Relaxed surfaces of DyAlO3 (Pnma)

Miller indices refer to the conventional cell with roughly a = 5.3 Å, b = 7.4 Å, c = 5.2 Å. A slab's termination, or an adsorbate's site, needn't be the most stable one. Unless it was free, the lattice is the bulk crystal's, which may come from another functional.

A (302) slab (28 Al, 28 Dy and 84 O atoms), relaxed in r2SCAN:
140
Lattice="7.3711 0 0 0 18.8091 0 0 0 25.6767" pbc="T T F"
O 1.103 17.045 7.49
O 7.182 14.041 7.869
Al 0.012 15.788 7.892
O 3.338 4.233 8.146
Dy 1.811 6.131 8.121
O 5.713 16.333 8.078
O 0.3 4.245 8.152
O 5.334 12.168 8.318
Dy 5.498 2.877 8.477
Al 7.363 12.357 8.537
O 4.029 1.212 8.638
O 1.812 8.306 8.622
O 1.903 12.543 8.555
O 7.025 1.291 8.67
Dy 1.811 2.711 8.748
Al 3.584 12.01 8.698
Dy 5.597 18.306 8.934
O 0.133 10.508 9.113
O 3.787 6.708 9.203
O 7.228 6.725 9.214
Al 0.051 8.597 9.242
O 3.457 10.357 9.245
Al 3.57 8.534 9.29
O 5.511 8.771 9.431
Dy 1.93 17.559 9.365
Dy 5.42 14.545 9.478
O 3.329 15.737 9.686
O 0.399 15.807 9.72
O 5.511 4.558 9.827
Al 3.675 4.919 9.881
Al 7.339 4.926 9.884
O 1.822 5.234 10.113
O 1.846 0.931 10.189
Dy 1.834 14.153 10.209
O 3.912 12.89 10.26
O 7.028 12.886 10.263
Dy 5.551 10.875 10.358
O 3.364 3.098 10.542
Al 0.04 1.236 10.597
Al 3.654 1.218 10.576
O 0.316 3.115 10.567
O 4.054 18.166 10.611
O 7.035 18.189 10.644
O 5.525 1.585 10.865
Dy 1.782 10.497 10.859
Dy 5.508 7.104 10.979
O 3.274 8.537 11.097
O 0.36 8.601 11.064
O 5.538 15.979 11.264
Al 0.007 16.426 11.422
Al 3.69 16.395 11.405
O 3.972 5.545 11.649
O 7.036 5.559 11.649
O 1.85 16.88 11.612
Dy 1.81 6.901 11.673
O 1.812 12.514 11.814
Dy 5.517 3.603 11.918
O 6.999 10.926 12.143
Al 3.671 12.795 12.142
Al 7.331 12.809 12.131
O 0.307 14.684 12.147
O 4.019 10.918 12.151
O 3.362 14.67 12.152
Dy 1.844 3.187 12.289
O 0.342 1.225 12.501
O 3.357 1.205 12.489
O 5.503 13.09 12.485
Dy 5.526 18.67 12.498
O 5.505 8.662 12.643
Al 3.659 9.155 12.831
Al 7.345 9.157 12.845
O 1.82 9.65 13.033
O 1.817 5.222 13.191
O 4.028 17.087 13.176
O 7.042 17.108 13.187
Dy 1.841 18.451 13.179
Dy 5.53 15.125 13.388
O 3.992 3.629 13.53
O 7.048 3.642 13.524
Al 3.645 5.503 13.546
Al 7.357 5.517 13.535
O 0.334 7.394 13.525
O 3.313 7.387 13.534
Dy 1.831 14.709 13.759
O 5.498 5.798 13.863
Dy 5.496 11.412 14.004
O 0.287 12.768 14.027
O 3.35 12.754 14.028
O 5.535 1.433 14.064
Al 0.004 1.918 14.272
Al 3.693 1.887 14.255
O 1.852 2.334 14.412
O 4.045 9.712 14.613
O 6.959 9.775 14.58
Dy 1.822 11.208 14.697
Dy 5.468 7.815 14.817
O 1.84 16.727 14.812
O 3.349 0.124 15.032
O 0.369 0.146 15.065
O 4.001 15.197 15.109
O 7.049 15.214 15.135
Al 3.726 17.076 15.08
Al 7.339 17.095 15.101
Dy 1.866 7.437 15.318
O 0.226 5.422 15.417
O 3.342 5.427 15.413
Dy 5.52 4.159 15.468
O 5.532 17.382 15.488
O 5.508 13.078 15.564
Al 3.654 13.386 15.793
Al 7.361 13.394 15.795
O 1.825 13.755 15.849
O 4.084 2.506 15.957
O 7.014 2.576 15.99
Dy 1.734 3.768 16.198
O 1.825 9.541 16.245
Dy 5.616 0.754 16.311
O 7.143 7.956 16.432
Al 3.737 9.716 16.434
Al 7.255 9.778 16.387
O 0.102 11.605 16.473
O 3.542 11.587 16.462
O 3.819 7.804 16.564
Dy 1.912 0.007 16.742
Dy 5.497 15.601 16.929
Al 7.269 6.302 16.979
O 3.339 17.022 17.007
O 0.343 17.1 17.039
O 5.589 5.77 17.122
Al 3.678 5.956 17.14
O 5.497 10.007 17.055
Dy 1.813 15.435 17.2
O 1.648 6.144 17.359
O 3.986 14.068 17.525
O 7.023 14.08 17.53
O 2.028 1.98 17.599
Dy 5.496 12.182 17.556
Al 3.697 2.524 17.785
O 3.497 4.272 17.808
O 4.788 1.267 18.187

A (140) slab (24 Al, 24 Dy and 72 O atoms), relaxed in r2SCAN:
120
Lattice="5.1706 0 0 0 22.5167 0 0 0 25.316" pbc="T T F"
O 3.183 22.473 7.622
O 1.739 11.358 7.735
O 2.319 18.52 7.839
O 1.235 2.675 7.941
O 2.879 7.348 7.909
O 4.218 13.587 7.942
Al 2.499 1.496 8.08
Dy 5.005 7.251 8.207
Al 2.704 12.761 8.161
Dy 0.19 18.155 8.166
O 3.965 16.376 8.628
Dy 2.554 20.611 8.616
O 3.92 2.374 8.669
O 4.819 9.408 8.736
O 1.492 13.917 8.745
O 0.344 20.739 8.693
Al 0.028 3.728 8.783
Al 5.102 14.963 8.808
O 0.956 5.4 8.864
Dy 2.577 9.604 8.864
O 3.708 4.861 9.33
Dy 4.941 0.444 9.412
Al 2.49 6.301 9.44
O 1.189 16.453 9.369
Dy 0.219 12.073 9.459
Al 2.724 17.558 9.455
O 1.962 0.899 9.732
O 3.195 11.884 9.695
O 4.07 18.798 9.755
O 1.449 7.88 9.931
O 4.076 7.313 10.279
O 1.439 18.913 10.317
Dy 2.638 3.13 10.453
O 0.423 3.348 10.535
Al 0.02 8.911 10.548
O 4.734 14.36 10.478
Al 5.137 20.164 10.485
O 3.602 21.316 10.469
Dy 2.517 14.725 10.626
O 1.145 10.424 10.686
Dy 5.081 5.5 11.208
O 3.675 9.779 11.204
O 3.054 16.849 11.234
O 2.143 5.749 11.324
O 1.033 21.467 11.276
Al 2.512 0.152 11.36
O 4.069 1.271 11.379
Al 2.637 11.355 11.4
Dy 0.102 17.25 11.417
O 1.545 12.929 11.586
Dy 2.625 7.94 12.097
O 1.472 1.449 12.248
Al 5.163 2.611 12.227
O 4.105 12.288 12.177
Al 0.018 13.824 12.226
O 4.727 19.41 12.161
Dy 2.513 19.753 12.211
O 3.695 3.79 12.292
O 0.426 8.377 12.318
O 1.097 15.445 12.397
O 3.682 14.811 12.919
O 1.11 3.949 13.024
O 3.011 21.878 12.998
Al 2.578 5.128 13.089
O 4.057 6.29 13.068
Dy 5.098 10.503 13.105
Al 2.603 16.431 13.09
O 1.52 17.967 13.139
O 2.142 10.846 13.155
Dy 0.04 22.315 13.219
O 4.131 17.327 13.73
O 1.484 6.467 13.937
Dy 2.688 13.006 13.899
Al 0.052 18.9 13.916
O 4.728 1.99 13.992
Al 5.098 7.587 13.956
O 3.618 8.789 14.04
Dy 2.496 2.239 14.108
O 0.469 13.407 14.082
O 1.09 20.477 14.112
O 3.73 19.831 14.63
Dy 5.103 15.53 14.69
O 3.008 4.391 14.781
O 1.017 8.939 14.847
Al 2.551 10.091 14.831
O 2.149 15.896 14.838
Al 2.605 21.345 14.768
Dy 0.053 4.609 14.863
O 1.491 0.426 15.037
O 4.024 11.342 14.999
O 4.034 22.375 15.385
O 4.547 6.84 15.584
O 1.484 11.458 15.561
O 0.609 18.371 15.621
Al 5.075 1.437 15.876
Dy 2.356 7.295 15.904
Al 0.139 12.697 15.861
O 3.774 13.802 15.947
Dy 2.805 18.183 15.857
O 1.123 2.878 15.986
O 3.541 2.338 16.452
Al 2.613 4.011 16.533
Al 2.517 15.292 16.508
Dy 5.162 20.652 16.452
O 1.335 5.365 16.647
O 2.929 9.516 16.623
O 4.077 16.338 16.571
O 2.233 20.848 16.58
Dy 5.14 9.644 16.7
O 1.38 13.88 16.688
Dy 2.419 0.487 17.109
Al 5.085 6.243 17.236
Dy 2.775 12.101 17.15
Al 0.119 17.495 17.155
O 0.294 0.391 17.407
O 3.82 5.064 17.375
O 1.632 16.668 17.374
O 4.904 11.736 17.477
O 4.325 18.898 17.581
O 0.598 7.783 17.694

A (130) slab (20 Al, 20 Dy and 60 O atoms), relaxed in r2SCAN:
100
Lattice="5.1706 0 0 0 17.5772 0 0 0 26.5884" pbc="T T F"
O 4.886 4.475 7.811
O 3.279 17.086 7.867
O 0.86 8.448 8.018
Dy 2.776 4.451 8.072
O 1.679 2.487 8.433
Al 2.713 1.029 8.474
O 3.561 10.623 8.453
Al 5.086 9.809 8.59
Dy 2.638 15.153 8.685
O 0.495 15.425 8.824
O 2.974 6.493 8.86
O 4.184 1.84 9.032
Dy 0.041 6.662 9.019
Al 0.14 3.315 9.254
O 1.136 10.883 9.28
O 3.883 13.31 9.336
Al 2.693 11.934 9.462
Dy 5.065 17.352 9.745
O 1.189 4.821 9.838
Dy 2.414 9.018 9.847
O 2.06 0.355 10.016
O 4.616 8.799 10.054
O 3.71 4.207 10.159
O 1.466 13.273 10.207
Al 5.142 14.399 10.283
Al 2.603 5.774 10.602
O 3.624 15.692 10.553
O 1.469 7.24 10.919
Dy 2.71 2.358 11.041
O 0.501 2.646 11.074
O 3.078 11.145 11.05
Dy 0.119 11.512 11.232
O 4.113 6.574 11.34
O 1.069 15.789 11.37
Al 2.569 16.942 11.588
O 4.131 0.479 11.71
Al 5.153 8.131 11.719
Dy 5.168 4.678 12.048
O 1.102 9.636 12.019
O 4.713 13.595 12.003
Dy 2.494 13.966 12.171
O 2.197 5.033 12.29
O 1.57 0.614 12.57
O 3.693 8.966 12.569
Al 0.07 1.721 12.681
Al 2.609 10.482 12.753
O 3.762 2.895 12.929
O 1.533 12.077 13.052
O 3.048 16.017 13.151
Dy 2.657 7.113 13.276
Dy 0.072 16.354 13.312
O 0.463 7.449 13.438
O 4.118 11.39 13.536
O 1.177 2.995 13.66
Al 0.024 12.985 13.836
Al 2.655 4.168 13.907
O 4.155 5.276 14.019
O 1.108 14.501 14.02
O 4.782 0.856 14.298
Dy 5.079 9.5 14.417
Dy 2.583 1.211 14.54
O 2.128 9.872 14.585
O 3.687 13.83 14.57
O 1.546 5.41 14.879
Al 2.568 15.336 14.87
Al 5.154 6.525 15.001
O 3.654 7.678 15.219
O 1.527 16.893 15.248
Dy 2.705 11.955 15.356
O 3.086 3.243 15.514
Dy 0.125 3.532 15.547
O 0.493 12.322 15.538
O 4.054 16.227 15.67
Al 0.018 0.116 15.986
O 1.039 7.775 16.035
Al 2.557 9.068 16.305
O 1.125 1.683 16.43
O 4.051 10.194 16.381
O 2.031 14.668 16.535
O 4.645 5.535 16.572
Dy 4.999 14.449 16.742
O 3.775 1.068 16.751
Dy 2.48 6.115 16.844
Al 0.107 11.532 17.126
Al 2.726 2.574 17.334
O 1.298 10.157 17.252
O 3.721 12.584 17.308
O 1.598 4.05 17.556
Dy 2.627 16.805 17.569
O 0.389 16.973 17.728
O 3.08 8.042 17.765
Dy 0.053 8.314 17.904
Al 2.501 13.658 17.999
Al 0.128 4.86 18.115
O 0.976 12.843 18.135
O 4.264 3.403 18.155
Dy 0.191 1.439 18.516
O 3.446 15.019 18.57
O 0.694 6.381 18.721
O 2.301 1.415 18.778

A (113) slab (28 Al, 28 Dy and 84 O atoms), relaxed in r2SCAN with the first 57 atoms held:
140
Lattice="9.0898 0 0 0.2476 13.9346 0 0 0 27.1391" pbc="T T F"
Dy 2.885 2.731 11.417
O 2.859 12.281 11.467
O 1.561 0.841 11.632
O 2.467 4.969 11.604
Al 9.09 1.919 11.671
O 7.529 2.996 11.711
Al 4.669 8.886 11.671
O 6.87 12.803 11.738
Dy 6.205 1.106 11.926
O 6.479 5.491 11.876
Dy 1.783 8.122 12.047
O 5.314 10.635 12.124
O 4.922 3.323 12.262
O 6.23 8.133 12.443
O 9.085 5.634 12.5
Al 7.657 6.883 12.471
Al 3.236 13.851 12.471
O 1.302 10.443 12.681
O 0.911 3.131 12.819
Dy 4.441 5.645 12.896
Dy 9.11 12.661 13.017
O 8.836 8.275 13.067
O 8.444 0.963 13.205
O 7.786 10.77 13.232
Al 1.556 4.881 13.272
O 3.758 8.798 13.338
Al 6.225 11.848 13.272
O 4.664 12.925 13.311
O 3.366 1.486 13.476
Dy 3.34 11.035 13.526
Dy 7.761 4.116 13.647
O 2.202 6.63 13.725
O 2.058 13.252 13.862
O 3.117 4.127 14.043
O 5.973 1.629 14.101
Al 4.545 2.878 14.072
Al 9.214 9.845 14.072
O 7.28 6.438 14.281
O 7.136 13.061 14.419
Dy 1.329 1.64 14.496
Dy 5.998 8.655 14.618
O 5.724 4.27 14.668
O 4.674 6.765 14.833
O 5.579 10.892 14.805
Al 7.534 0.875 14.872
O 0.645 4.793 14.939
Al 3.112 7.843 14.872
O 1.551 8.92 14.912
Dy 0.227 7.03 15.127
O 0.501 11.415 15.077
Dy 4.648 0.111 15.248
O 8.179 2.625 15.325
O 8.035 9.247 15.463
O 0.005 0.122 15.643
Al 6.101 5.84 15.672
O 3.108 11.558 15.701
Al 1.68 12.807 15.672
O 0.583 1.888 7.886
O 1.128 8.835 7.912
O 4.696 10.512 7.975
Al 3.576 11.801 8.101
O 7.643 8.989 8.276
Dy 9.096 10.814 8.374
O 8.842 12.986 8.394
O 4.032 6.799 8.578
O 3.777 13.403 8.596
Al 1.701 2.948 8.692
Al 6.204 9.869 8.727
O 2.108 11.355 8.822
O 1.982 4.658 8.898
Dy 3.064 8.634 8.854
Dy 7.804 2.365 8.981
O 3.036 1.945 9.222
Al 9.186 8.154 9.23
O 6.205 13.727 9.337
Al 4.55 0.951 9.389
O 7.344 4.512 9.453
Dy 1.49 13.888 9.469
O 7.025 11.201 9.573
Dy 5.895 6.577 9.801
O 5.715 2.287 9.857
Al 3.135 5.746 9.851
O 1.533 7.105 9.924
Al 7.782 13 9.907
O 5.552 8.925 10.023
O 4.648 4.799 10.125
O 0.635 2.919 10.209
O 0.421 9.615 10.304
Dy 0.225 5.166 10.374
O 8.223 0.752 10.457
O 8.061 7.302 10.454
Dy 5.003 12.263 10.647
O 0.289 12.177 10.742
Al 6.039 3.894 10.846
O 3.061 9.677 10.842
Al 1.68 10.956 10.944
O 4.159 0.483 11.116
O 3.971 7.191 11.195
Dy 7.53 9.676 11.413
O 4.195 2.364 15.88
O 4.059 9.042 15.995
Dy 2.902 4.657 16.18
O 2.65 0.259 16.268
O 2.291 6.791 16.265
O 6.594 0.903 16.514
O 1.58 2.75 16.484
Al 9.026 3.804 16.493
O 7.463 4.867 16.513
Al 4.741 10.828 16.459
Dy 7.842 11.635 16.642
O 6.522 7.42 16.749
O 5.387 12.539 16.942
O 4.899 5.251 16.974
Dy 6.066 3.13 17.087
Dy 1.797 10.012 17.061
Al 7.764 8.822 17.178
Al 3.119 1.792 17.345
O 6.245 9.951 17.305
O 1.294 12.453 17.458
O 0.81 5.043 17.616
O 8.967 7.434 17.599
Dy 9.032 0.702 17.78
O 8.824 10.124 17.783
Al 6.209 13.851 17.831
Al 1.659 6.785 17.972
O 8.538 2.848 18.069
Dy 4.58 8.467 18.115
O 3.749 10.751 18.09
O 4.5 0.775 18.221
O 3.517 3.392 18.155
Dy 3.283 12.905 18.162
Dy 7.266 5.966 18.392
O 2.418 8.34 18.389
O 7.693 13.217 18.408
O 1.889 1.229 18.7
Al 4.502 5.177 18.769
Dy 1.536 3.539 18.965
O 6.022 4.208 19.02
O 2.751 5.633 19.026
O 5.385 6.751 19.213
